Relaxed surfaces of Ga2InAlO6 (Pna21)

Miller indices refer to the conventional cell with roughly a = 5.1 Å, b = 8.8 Å, c = 9.4 Å. A slab's termination, or an adsorbate's site, needn't be the most stable one. Unless it was free, the lattice is the bulk crystal's, which may come from another functional.

A (010) slab (8 Al, 16 Ga, 8 In and 48 O atoms), relaxed in r2SCAN+rVV10 with the first 46 atoms held:
80
Lattice="5.0432 0 0 0 9.52 0 0 0 32.3319" pbc="T T F"
Ga 3.416 0.021 11.541
O 3.234 3.917 11.579
O 0.012 5.924 11.678
O 5.031 1.164 11.837
O 1.809 8.677 11.936
Ga 1.627 4.781 11.973
In 4.058 2.724 13.01
Ga 4.144 6.687 13.119
Al 0.959 0.051 13.231
O 0.892 3.588 13.154
O 2.404 6.117 13.207
O 4.35 8.557 13.213
O 2.614 1.096 13.379
O 0.093 1.096 14.544
Al 3.48 0.051 14.692
O 4.926 6.117 14.717
O 1.828 8.557 14.71
O 3.413 3.588 14.77
Ga 1.623 6.687 14.805
In 1.536 2.724 14.913
Ga 4.149 4.781 15.95
O 4.331 8.677 15.987
O 2.51 1.164 16.086
O 2.533 5.924 16.245
O 0.712 3.917 16.345
Ga 0.894 0.021 16.382
In 3.507 7.484 17.419
Ga 3.421 1.927 17.527
O 0.117 1.357 17.615
O 3.215 3.797 17.622
Al 1.563 4.811 17.64
O 1.63 8.348 17.562
O 4.95 5.856 17.788
O 2.429 5.856 18.953
O 2.639 1.357 19.125
O 0.693 3.797 19.119
Al 4.084 4.811 19.101
Ga 0.899 1.927 19.213
O 4.152 8.348 19.178
In 0.985 7.484 19.322
Ga 3.416 0.021 20.359
O 3.234 3.917 20.396
O 0.012 5.924 20.495
O 5.031 1.164 20.654
Ga 1.627 4.781 20.79
O 1.809 8.677 20.753
O 4.749 8.697 6.882
O 2.353 1.255 7.254
Ga 1.01 0.146 7.644
In 3.799 7.767 8.358
Ga 3.266 1.967 8.609
O 1.811 8.217 8.634
O 5.035 1.416 8.797
O 2.977 3.837 8.793
O 5.04 5.798 8.951
Al 1.492 4.764 9.13
Al 4.025 4.824 10.228
O 2.436 5.856 10.197
O 2.594 1.335 10.299
O 0.584 3.734 10.292
O 4.222 8.379 10.306
Ga 0.847 1.859 10.369
In 1.057 7.493 10.456
In 3.986 2.733 21.876
O 0.821 3.619 22.025
O 2.449 6.095 22.033
Ga 4.196 6.619 21.963
O 4.459 8.494 22.04
Al 1.018 0.064 22.104
O 2.607 1.096 22.135
Al 3.552 0.004 23.202
O 0.003 1.038 23.381
O 0.008 6.176 23.535
O 2.066 8.597 23.539
O 3.232 3.457 23.698
Ga 1.777 6.727 23.723
In 1.245 3.007 23.974
Ga 4.033 4.906 24.688
O 2.691 6.015 25.078
O 0.295 3.937 25.45

A (112) slab (16 Al, 32 Ga, 16 In and 96 O atoms), relaxed in r2SCAN+rVV10 with the first 65 atoms held:
160
Lattice="10.1575 0 0 5.0079 12.9339 0 0 0 27.9861" pbc="T T F"
O 14.88 12.784 11.475
O 10.56 6.443 11.646
O 5.435 6.153 11.653
Ga 8.17 8.597 11.758
O 9.755 12.801 11.765
Ga 10.414 11.094 11.858
Al 4.63 4.429 12.028
Ga 5.71 10.948 12.016
In 2.9 0.715 12.118
O 6.395 9.094 12.059
O 8.853 2.489 12.209
O 11.611 9.214 12.314
O 3.936 2.638 12.433
In 12.408 6.866 12.462
O 12.329 11.805 12.539
O 7.852 5.143 12.573
O 3.084 5.023 12.704
Ga 5.455 7.682 12.753
O 7.1 11.862 12.785
Ga 9.852 1.073 12.907
Al 13.181 10.05 12.948
Ga 1.943 3.575 13.001
Ga 7.397 3.43 13.159
O 6.338 1.739 13.31
O 3.752 8.192 13.325
O 1.398 1.686 13.368
In 9.504 6.024 13.377
O 8.969 8.139 13.383
O 4.57 10.773 13.484
O 9.959 10.653 13.614
O 5.482 4.168 13.811
O 10.711 4.418 13.848
Ga 7.137 0.158 13.902
Al 10.661 9.06 14.025
Al 4.646 2.456 14.173
O 6.454 7.104 14.222
O 8.912 0.5 14.372
O 11.371 7.34 14.351
In 8.307 11.528 14.425
O 3.696 0.764 14.47
O 12.376 9.82 14.697
O 2.931 3.189 14.875
O 8.056 3.48 14.868
Ga 5.666 5.633 14.98
O 7.251 9.837 14.987
Ga 7.91 8.13 15.08
Ga 3.206 7.985 15.238
Al 2.126 1.466 15.251
O 3.891 6.13 15.281
In 5.404 10.685 15.341
O 11.357 12.459 15.431
O 9.107 6.25 15.537
In 9.904 3.903 15.684
O 6.44 12.608 15.655
O 5.348 2.18 15.795
O 9.825 8.842 15.761
O 10.737 2.06 15.926
Ga 2.951 4.718 15.975
O 4.596 8.899 16.007
Ga 12.356 11.044 16.129
Ga 9.597 0.612 16.223
Al 10.677 7.087 16.17
Ga 4.893 0.467 16.381
O 11.406 5.229 16.547
O 8.842 11.71 16.532
O 9.979 3.131 6.791
O 10.226 9.996 7.637
O 6.637 0.051 7.703
Al 10.92 2.114 7.802
In 8.965 4.476 7.877
O 8.6 6.739 7.937
O 1.328 0.438 7.978
Al 9.455 8.534 8.083
O 7.407 2.922 8.234
O 2.353 2.768 8.315
O 13.143 9.401 8.269
Ga 10.747 11.58 8.355
Ga 7.83 1.028 8.643
O 7.83 9.067 8.601
Ga 3.084 0.967 8.833
O 10.998 5.126 8.835
O 8.911 12.155 8.782
Al 7.162 7.375 8.948
In 5.62 3.637 8.962
O 5.485 7.981 9.137
In 4.662 10.023 9.077
O 14.091 12.24 9.142
O 6.37 5.634 9.235
O 9.795 1.886 9.298
O 4.653 1.883 9.421
O 10.433 7.954 9.392
Ga 8.014 10.717 9.483
Ga 2.183 4.105 9.571
Al 0.497 0.075 9.658
O 3.923 4.72 9.948
Ga 10.041 6.258 9.94
Ga 4.551 6.591 9.921
In 12.088 9.048 9.97
O 6.243 11.133 9.978
O 8.759 4.671 10.099
O 11.479 11.14 10.166
O 2.009 0.803 10.345
O 7.482 0.784 10.461
O 7.915 7.119 10.64
O 3.021 7.325 10.576
Ga 9.677 3.133 10.701
Al 13.157 12.042 10.782
Al 7.204 5.389 10.931
O 8.941 10.084 11.002
O 11.455 3.515 11.144
In 5.757 1.525 11.184
O 6.168 3.73 11.2
O 13.923 10.312 11.152
In 7.005 3.035 16.641
O 6.421 5.201 16.58
O 14.045 11.681 16.575
O 12.24 7.819 16.75
O 7.402 7.717 16.853
O 2.94 1.203 17.063
Ga 9.698 10.115 17.089
Al 8.168 6.122 17.213
O 8.403 1.524 17.306
Al 7.108 12.497 17.438
O 8.736 4.325 17.468
O 3.807 4.144 17.56
O 11.396 10.675 17.607
In 5.67 8.401 17.725
O 6.249 10.786 17.716
O 9.804 6.855 17.9
O 0.412 0.223 18.125
O 5.585 0.686 18.08
Ga 5.386 5.048 18.222
Ga 2.985 2.654 18.326
Al 4.521 11.28 18.284
O 11.346 3.221 18.481
O 4.684 6.707 18.524
Ga 10.022 1.966 18.606
O 4.121 9.571 18.624
O 6.442 3.567 18.748
Ga 10.798 5.121 18.675
In 13.073 7.85 18.678
O 9.147 9.54 18.705
O 7.308 5.926 18.966
Ga 7.545 10.272 19.12
In 7.342 0.793 19.153
Al 8.137 4.122 19.242
O 7.783 12.087 19.16
O 13.375 11.906 19.298
O 11.799 6.444 19.518
Ga 11.834 10.829 19.477
Ga 10.391 7.763 19.623
O 6.632 8.795 19.703
In 4.357 0.31 19.771
O 8.616 2.328 19.751
O 3.524 2.104 19.938
O 11.716 9.069 19.869
O 9.546 4.814 19.955
Ga 7.711 7.356 19.987
O 11.052 12.274 20.379
O 9.141 7.706 20.917

A (001) slab (8 Al, 16 Ga, 8 In and 48 O atoms), relaxed in r2SCAN+rVV10 with the first 40 atoms held:
80
Lattice="5.0432 0 0 0 8.8171 0 0 0 32.5825" pbc="T T F"
Ga 3.421 1.361 11.93
Ga 0.899 3.047 11.93
O 0.117 1.449 12.499
O 2.639 2.959 12.499
O 5.031 4.488 12.693
O 2.51 8.738 12.693
O 2.614 6.03 12.761
O 0.093 7.195 12.761
Ga 0.894 0.216 13.836
Ga 3.416 4.193 13.836
Al 0.959 5.882 13.806
Al 3.48 7.343 13.806
O 1.809 4.587 14.7
O 4.331 8.638 14.7
O 4.35 5.864 14.82
O 1.828 7.361 14.82
O 1.63 1.396 15.029
O 4.152 3.012 15.029
In 3.507 1.253 15.893
In 0.985 3.156 15.893
Ga 4.144 5.77 16.69
Ga 1.623 7.456 16.69
O 2.404 5.858 17.259
O 4.926 7.368 17.259
O 2.533 0.079 17.453
O 4.95 1.622 17.521
O 2.429 2.787 17.521
O 0.012 4.329 17.453
Al 1.563 1.474 18.566
Al 4.084 2.935 18.566
Ga 1.627 4.625 18.596
Ga 4.149 8.601 18.596
O 0.712 0.179 19.46
O 3.234 4.23 19.46
O 3.215 1.456 19.58
O 0.693 2.953 19.58
O 0.892 5.805 19.789
O 3.413 7.421 19.789
In 4.058 5.661 20.653
In 1.536 7.564 20.653
O 2.222 5.849 7.69
O 4.744 7.377 7.69
O 2.411 0.155 7.915
O 4.933 4.253 7.915
Ga 3.988 5.762 8.069
Ga 1.467 7.464 8.069
O 4.896 1.537 8.155
O 2.374 2.871 8.155
Al 1.517 1.468 8.927
Al 4.039 2.941 8.927
Ga 1.516 4.416 8.905
Ga 4.038 8.809 8.905
O 0.713 0.009 9.836
O 3.235 4.399 9.836
O 3.139 1.436 10.121
O 0.617 2.972 10.121
O 0.825 5.875 10.053
O 3.347 7.35 10.053
In 4.092 5.69 11.139
In 1.57 7.536 11.139
Ga 3.407 1.384 21.436
Ga 0.886 3.025 21.436
O 2.474 0 22.218
O 0.052 1.488 22.179
O 2.574 2.921 22.179
O 4.996 4.409 22.218
O 2.536 5.97 22.211
O 0.014 7.256 22.211
Ga 0.82 0.047 23.361
Ga 3.342 4.362 23.361
Al 0.85 6.007 23.376
Al 3.371 7.219 23.376
O 4.271 5.815 24.184
O 1.749 7.411 24.184
O 1.746 4.737 24.302
O 4.268 8.489 24.302
O 1.235 1.313 24.879
O 3.757 3.095 24.879
In 3.234 1.133 25.04
In 0.712 3.275 25.04

A (112) slab (24 Al, 48 Ga, 24 In and 144 O atoms), relaxed in r2SCAN+rVV10 with the first 80 atoms held:
240
Lattice="10.1575 0 0 5.0079 12.9339 0 0 0 34.4305" pbc="T T F"
Al 10.661 9.06 14.025
Al 4.646 2.456 14.173
O 6.454 7.104 14.222
O 8.912 0.5 14.372
O 11.371 7.34 14.351
In 8.307 11.528 14.425
O 3.696 0.764 14.47
O 12.376 9.82 14.697
O 2.931 3.189 14.875
O 8.056 3.48 14.868
Ga 5.666 5.633 14.98
O 7.251 9.837 14.987
Ga 7.91 8.13 15.08
Ga 3.206 7.985 15.238
Al 2.126 1.466 15.251
O 3.891 6.13 15.281
In 5.404 10.685 15.341
O 11.357 12.459 15.431
O 9.107 6.25 15.537
In 9.904 3.903 15.684
O 6.44 12.608 15.655
O 5.348 2.18 15.795
O 9.825 8.842 15.761
O 10.737 2.06 15.926
Ga 2.951 4.718 15.975
O 4.596 8.899 16.007
Ga 12.356 11.044 16.129
Ga 9.597 0.612 16.223
Al 10.677 7.087 16.17
Ga 4.893 0.467 16.381
O 11.406 5.229 16.547
O 8.842 11.71 16.532
In 7 3.061 16.6
O 6.465 5.175 16.605
O 14.059 11.656 16.59
O 12.223 7.81 16.706
O 7.455 7.689 16.837
O 2.978 1.205 17.034
O 8.207 1.455 17.07
Ga 9.641 10.129 17.124
Al 8.157 6.096 17.248
O 3.95 4.141 17.444
Al 7.15 12.427 17.396
O 8.867 4.377 17.574
In 5.803 8.564 17.647
O 11.416 10.47 17.594
O 6.2 10.735 17.692
O 9.873 6.857 17.919
O 0.427 0.226 18.098
O 5.552 0.516 18.09
Ga 3.162 2.67 18.202
O 4.747 6.874 18.209
Ga 5.406 5.167 18.303
O 1.387 3.167 18.503
Ga 10.86 5.022 18.46
Al 4.63 11.436 18.473
In 13.057 7.722 18.563
O 8.853 9.496 18.653
O 6.603 3.287 18.759
In 7.4 0.939 18.906
O 3.936 9.645 18.877
O 7.321 5.878 18.983
O 7.852 12.151 19.018
O 13.241 12.03 19.148
Ga 10.604 1.755 19.197
O 12.25 5.935 19.23
Al 8.173 4.124 19.393
Ga 9.852 8.08 19.351
Ga 12.101 10.583 19.446
Ga 7.397 10.437 19.604
In 4.496 0.097 19.822
O 3.961 2.212 19.827
O 8.902 2.265 19.769
O 6.338 8.746 19.754
O 11.555 8.693 19.812
O 9.719 4.846 19.928
O 4.951 4.726 20.059
Ga 7.137 7.165 20.346
O 5.482 11.175 20.256
O 10.711 11.425 20.292
O 9.89 3.129 6.801
O 6.618 0.089 7.721
O 10.269 9.969 7.736
Al 10.845 2.101 7.784
In 8.906 4.51 7.884
O 8.558 6.78 7.926
O 1.282 0.434 7.989
Al 9.415 8.522 8.117
O 13.189 9.438 8.143
O 7.341 2.964 8.244
O 2.27 2.766 8.275
Ga 10.71 11.627 8.355
O 7.803 9.093 8.612
Ga 7.783 1.095 8.674
Ga 3.03 1.003 8.842
O 10.882 5.177 8.811
O 8.882 12.179 8.762
In 5.54 3.694 8.926
Al 7.136 7.389 8.969
In 4.665 10.044 9.046
O 5.47 8.015 9.146
O 6.385 5.673 9.248
O 14.063 12.248 9.168
O 9.733 1.876 9.296
O 4.596 1.911 9.397
Ga 2.13 4.18 9.444
O 3.847 4.873 9.518
O 10.367 7.95 9.46
Ga 7.992 10.745 9.477
Al 0.476 0.076 9.662
In 12.057 9.066 9.772
Ga 4.51 6.618 9.881
Ga 9.955 6.259 10.013
O 6.222 11.156 9.959
O 8.709 4.659 10.127
O 11.49 11.142 10.145
O 1.986 0.801 10.372
O 7.429 0.812 10.494
O 2.98 7.398 10.502
Ga 9.675 3.144 10.68
O 7.933 7.122 10.667
Al 13.13 12.066 10.776
Al 7.144 5.385 10.942
O 8.938 10.107 10.978
O 11.461 3.528 11.053
O 6.063 3.764 11.149
O 13.924 10.334 11.142
In 5.656 1.537 11.172
O 14.875 12.776 11.507
O 5.38 6.177 11.663
O 10.557 6.297 11.708
Ga 8.157 8.652 11.757
Ga 10.444 11.048 11.809
O 9.718 12.768 11.805
O 6.36 9.095 12.003
Ga 5.603 10.951 11.964
In 2.857 0.657 12.174
O 8.942 2.508 12.238
Al 4.677 4.441 12.182
O 11.602 9.195 12.304
O 3.956 2.641 12.429
In 12.372 6.969 12.379
O 12.315 11.804 12.538
O 3.068 5.056 12.554
O 7.779 5.082 12.595
Ga 5.45 7.723 12.78
O 7.033 11.803 12.803
Ga 9.883 1.041 12.911
Ga 1.906 3.615 12.894
Al 13.156 10.058 12.905
Ga 7.486 3.337 13.158
O 6.348 1.755 13.293
O 3.742 8.177 13.325
O 1.406 1.711 13.378
In 9.451 5.997 13.392
O 8.949 8.123 13.377
O 4.541 10.745 13.509
O 9.944 10.641 13.597
O 5.459 4.171 13.843
Ga 7.135 0.147 13.881
O 10.716 4.417 13.855
Al 5.643 3.113 20.459
Al 4.655 9.488 20.62
O 1.454 1.162 20.651
O 6.407 1.415 20.839
O 8.908 7.495 20.798
In 3.311 5.62 20.872
O 3.7 7.776 20.976
O 7.366 3.889 21.138
O 8.071 10.389 21.323
O 2.318 3.902 21.426
O 13.08 10.195 21.36
Ga 5.618 12.649 21.397
Ga 2.9 2.164 21.539
Ga 8.299 2.008 21.712
In 10.597 4.601 21.747
Al 12.289 8.494 21.733
O 9.001 0.156 21.795
O 6.365 6.598 21.894
O 4.069 0.354 21.967
O 11.525 6.675 22.104
In 9.909 10.949 22.128
O 4.846 2.902 22.201
O 5.355 9.229 22.247
O 9.835 2.793 22.362
O 10.727 9.072 22.443
Ga 7.329 5.129 22.503
Ga 9.667 7.501 22.527
Ga 13.051 11.697 22.515
Al 5.675 1.137 22.716
Ga 4.854 7.525 22.836
O 9.064 5.655 22.94
O 3.819 5.806 23.024
O 6.407 12.198 23.001
In 7.038 10 23.094
O 11.368 12.253 23.067
O 2.394 1.786 23.311
O 7.226 1.891 23.257
Ga 4.692 4.189 23.518
O 13.075 8.2 23.533
Al 3.122 0.174 23.662
O 8.44 8.421 23.664
Al 12.254 6.527 23.895
O 8.729 11.316 23.912
O 6.391 4.758 24.006
O 11.421 4.795 24.126
O 13.927 11.122 24.07
In 10.803 2.414 24.18
O 4.755 0.911 24.369
O 5.567 7.708 24.525
O 10.582 7.144 24.567
Al 9.685 5.323 24.675
Ga 5.382 12.018 24.652
Ga 13.11 9.631 24.838
Ga 10.004 8.91 24.895
O 9.817 0.734 25.002
O 9.266 3.608 25.011
O 11.317 10.208 24.963
O 4.17 3.595 25.142
In 8.067 1.883 25.184
O 6.434 10.536 25.174
Ga 10.762 12.092 25.217
O 7.275 12.899 25.401
In 7.357 7.755 25.543
Ga 2.543 4.29 25.555
O 2.775 6.105 25.615
O 8.376 5.937 25.689
Al 8.122 11.075 25.684
Ga 6.835 4.881 25.876
O 6.741 0.513 26.001
Ga 5.343 1.874 26.05
O 1.625 2.82 26.14
O 8.629 9.296 26.099
In 4.358 7.271 26.218
O 6.708 3.134 26.309
Ga 2.689 1.366 26.45
O 3.506 9.052 26.429
O 9.473 11.817 26.452
O 6.064 6.32 26.79
O 4.111 1.781 27.363

A (010) slab (12 Al, 24 Ga, 12 In and 72 O atoms), relaxed in r2SCAN+rVV10 with the first 46 atoms held:
120
Lattice="5.0432 0 0 0 9.52 0 0 0 41.149" pbc="T T F"
Ga 4.149 4.781 15.95
O 4.331 8.677 15.987
O 2.51 1.164 16.086
O 2.533 5.924 16.245
O 0.712 3.917 16.345
Ga 0.894 0.021 16.382
In 3.507 7.484 17.419
Ga 3.421 1.927 17.527
O 0.117 1.357 17.615
O 3.215 3.797 17.622
Al 1.563 4.811 17.64
O 1.63 8.348 17.562
O 4.95 5.856 17.788
O 2.429 5.856 18.953
O 2.639 1.357 19.125
O 0.693 3.797 19.119
Al 4.084 4.811 19.101
Ga 0.899 1.927 19.213
O 4.152 8.348 19.178
In 0.985 7.484 19.322
Ga 3.416 0.021 20.359
O 3.234 3.917 20.396
O 0.012 5.924 20.495
O 5.031 1.164 20.654
Ga 1.627 4.781 20.79
O 1.809 8.677 20.753
In 4.058 2.724 21.827
Ga 4.144 6.687 21.936
Al 0.959 0.051 22.048
O 0.892 3.588 21.971
O 2.404 6.117 22.024
O 4.35 8.557 22.03
O 2.614 1.096 22.196
O 0.093 1.096 23.361
Al 3.48 0.051 23.509
O 4.926 6.117 23.534
O 1.828 8.557 23.527
O 3.413 3.588 23.587
Ga 1.623 6.687 23.622
In 1.536 2.724 23.73
Ga 4.149 4.781 24.767
O 4.331 8.677 24.804
O 2.51 1.164 24.904
O 2.533 5.924 25.063
Ga 0.894 0.021 25.199
O 0.712 3.917 25.162
O 4.586 8.551 6.906
O 2.14 1.227 7.166
Ga 0.851 0.05 7.588
In 3.677 7.553 8.383
Ga 3.127 1.835 8.512
O 1.751 8.275 8.637
O 2.843 3.71 8.728
O 4.883 1.291 8.768
O 4.957 5.714 8.868
Al 1.387 4.699 9.087
O 2.463 5.905 9.852
Al 3.88 4.676 9.991
O 0.416 3.659 10.175
O 2.496 1.333 10.265
Ga 0.73 1.818 10.297
O 4.179 8.286 10.293
In 1.056 7.481 10.415
Ga 3.384 9.519 11.412
O 3.124 4.062 11.531
O 0.183 5.991 11.731
O 4.923 1.156 11.812
O 1.796 8.693 11.907
Ga 1.625 4.878 12.24
In 3.968 2.757 12.929
Ga 4.232 6.728 13.121
Al 0.938 0.078 13.21
O 0.828 3.552 13.154
O 4.344 8.583 13.209
O 2.492 6.178 13.294
O 2.558 1.141 13.402
O 0.061 1.108 14.537
Al 3.481 0.076 14.678
O 3.373 3.638 14.718
O 4.974 6.115 14.725
O 1.82 8.595 14.712
In 1.515 2.701 14.914
Ga 1.641 6.748 14.854
In 3.529 7.461 26.235
Ga 3.403 1.988 26.295
O 0.069 1.355 26.424
O 3.223 3.835 26.437
O 1.67 8.398 26.431
Al 1.562 4.836 26.471
O 4.982 5.868 26.612
O 2.485 5.901 27.747
O 2.552 1.418 27.855
O 0.7 3.823 27.94
Al 4.105 4.838 27.939
Ga 0.812 1.968 28.028
O 4.215 8.312 27.995
In 1.075 7.517 28.22
Ga 3.418 0.118 28.909
O 3.247 3.933 29.242
O 0.12 5.916 29.337
O 4.86 1.231 29.418
O 1.919 8.822 29.618
Ga 1.659 4.759 29.737
In 3.987 2.721 30.734
O 0.865 3.526 30.856
O 2.548 6.093 30.884
Ga 4.313 6.578 30.852
O 4.627 8.419 30.974
Al 1.163 9.436 31.158
O 2.58 1.145 31.297
Al 3.656 9.459 32.062
O 0.087 0.954 32.281
O 0.16 6.051 32.381
O 2.2 8.47 32.421
O 3.293 3.515 32.512
Ga 1.916 6.595 32.637
In 1.367 2.793 32.766
Ga 4.192 4.81 33.561
O 2.903 5.987 33.983
O 0.457 3.791 34.243
